Relaxed structures: Zn0.4375Cd0.5625Se/Zn0.375Cd0.0625Mg0.5625S0.625Se0.375 on InP(001)

Each layer is strained to the substrate's lattice, and an alloy is one quasirandom cell.

Bulk Zn0.375Cd0.0625Mg0.5625S0.625Se0.375, strained in its (001) plane (1 Cd, 9 Mg, 10 S, 6 Se and 6 Zn atoms), relaxed in r2SCAN+rVV10:
32
Lattice="8.3226 0 0 0 8.3226 0 0 0 10.6672" pbc="T T T"
Mg 4.105 0.092 0.633
Mg 4.103 4.066 0.628
Mg 0.055 0.017 0.686
Zn 0.052 4.131 0.653
S 2.107 0.009 2.039
S 2.029 4.124 1.965
Se 6.294 4.08 1.992
Se 6.213 0.069 2.067
Mg 2.146 6.198 3.305
Mg 2.079 2.088 3.368
Zn 6.241 2.104 3.444
Mg 6.181 6.207 3.413
S 8.269 2.025 4.633
S 4.22 2.164 4.681
Se 0.03 6.311 4.73
S 4.14 6.174 4.772
Mg 4.198 0.048 5.994
Zn 4.19 4.132 6.006
Mg 8.286 0.114 6.141
Cd 8.294 4.077 6.107
S 2.117 0.106 7.318
S 2.229 4.069 7.312
S 6.205 0.022 7.431
S 6.097 4.146 7.404
Mg 2.106 6.24 8.482
Zn 2.172 2.097 8.582
Zn 6.154 2.099 8.637
Zn 6.211 6.227 8.606
Se 0.024 2.138 9.87
S 4.14 2.076 9.885
Se 8.293 6.178 9.928
Se 4.181 6.246 9.964

A superlattice of the two layers (15 Cd, 15 Mg, 15 S, 33 Se and 18 Zn atoms), relaxed in r2SCAN:
96
Lattice="8.3226 0 0 0 8.3226 0 0 0 33.8372" pbc="T T T"
Cd 4.128 0.032 0.612
Zn 0.017 0.088 0.689
Zn 0.016 4.069 0.728
Cd 4.124 4.125 0.709
Se 6.322 0.011 2.063
Se 6.341 4.148 2.133
Se 1.985 0.119 2.158
Se 1.96 4.037 2.229
Zn 2.017 2.047 3.669
Cd 6.27 2.051 3.719
Cd 2.022 6.267 3.656
Cd 6.302 6.27 3.686
Se 4.017 2.072 5.086
Se 0.118 1.956 5.222
Se 4.153 6.236 5.202
Se 0.009 6.356 5.355
Cd 0.038 4.114 6.728
Zn 0.038 0.036 6.761
Cd 4.101 0.033 6.764
Cd 4.09 4.113 6.757
Se 6.352 0.121 8.162
Se 1.948 0 8.307
Se 6.243 4.046 8.272
Se 2.046 4.161 8.418
Zn 2.02 2.052 9.697
Zn 6.313 2.052 9.672
Zn 2.009 6.271 9.703
Cd 6.309 6.276 9.678
Se 4.17 2.032 10.905
Se 4.047 6.275 11.034
Se 8.321 2.067 11.133
Se 0.111 6.253 11.256
Zn 0.028 4.124 12.532
Cd 4.119 4.108 12.513
Zn 0.028 0.037 12.567
Cd 4.118 0.042 12.618
Se 6.344 4.16 13.927
Se 1.964 4.041 14.038
Se 6.363 8.317 13.991
Se 1.942 0.121 14.101
Zn 2 2.107 15.542
Cd 2.02 6.219 15.525
Cd 6.314 2.103 15.569
Cd 6.317 6.213 15.573
Se 4.035 2.083 16.915
Se 0.126 2.136 17.12
Se 4.152 6.236 17.071
Se 0.026 6.187 17.245
Mg 4.077 0.048 18.452
Mg 4.08 4.107 18.46
Mg 0.086 0.034 18.605
Zn 0.094 4.128 18.57
Se 6.277 4.077 19.827
S 2.14 0.019 19.934
Se 6.19 0.068 19.888
S 2.064 4.139 19.873
Mg 2.166 6.22 21.188
Mg 6.176 6.211 21.246
Mg 2.101 2.1 21.25
Zn 6.223 2.099 21.278
S 8.264 2.021 22.464
S 4.229 2.151 22.55
S 4.159 6.176 22.628
Se 0.023 6.311 22.56
Mg 4.203 0.032 23.85
Zn 4.196 4.13 23.852
Cd 8.293 4.077 23.94
Mg 8.295 0.109 23.967
S 2.232 4.071 25.147
S 2.121 0.094 25.152
S 6.098 4.149 25.241
S 6.214 0.02 25.258
Mg 2.125 6.235 26.323
Zn 2.187 2.092 26.408
Zn 6.208 6.231 26.437
Zn 6.147 2.097 26.459
Se 0.024 2.145 27.661
S 4.148 2.07 27.732
Se 8.3 6.178 27.726
Se 4.191 6.255 27.817
Mg 0.049 0.024 29.11
Zn 0.05 4.132 29.107
Mg 4.121 4.068 29.135
Mg 4.127 0.096 29.169
S 2.012 4.131 30.42
S 2.062 0.028 30.487
Se 6.327 4.089 30.487
Se 6.277 0.071 30.558
Mg 2.087 6.223 31.726
Mg 2.015 2.099 31.814
Zn 6.314 2.105 31.931
Mg 6.245 6.221 31.91
S 4.192 2.113 32.991
S 4.113 6.21 33.076
S 8.294 2.091 33.24
Se 0.067 6.226 33.308
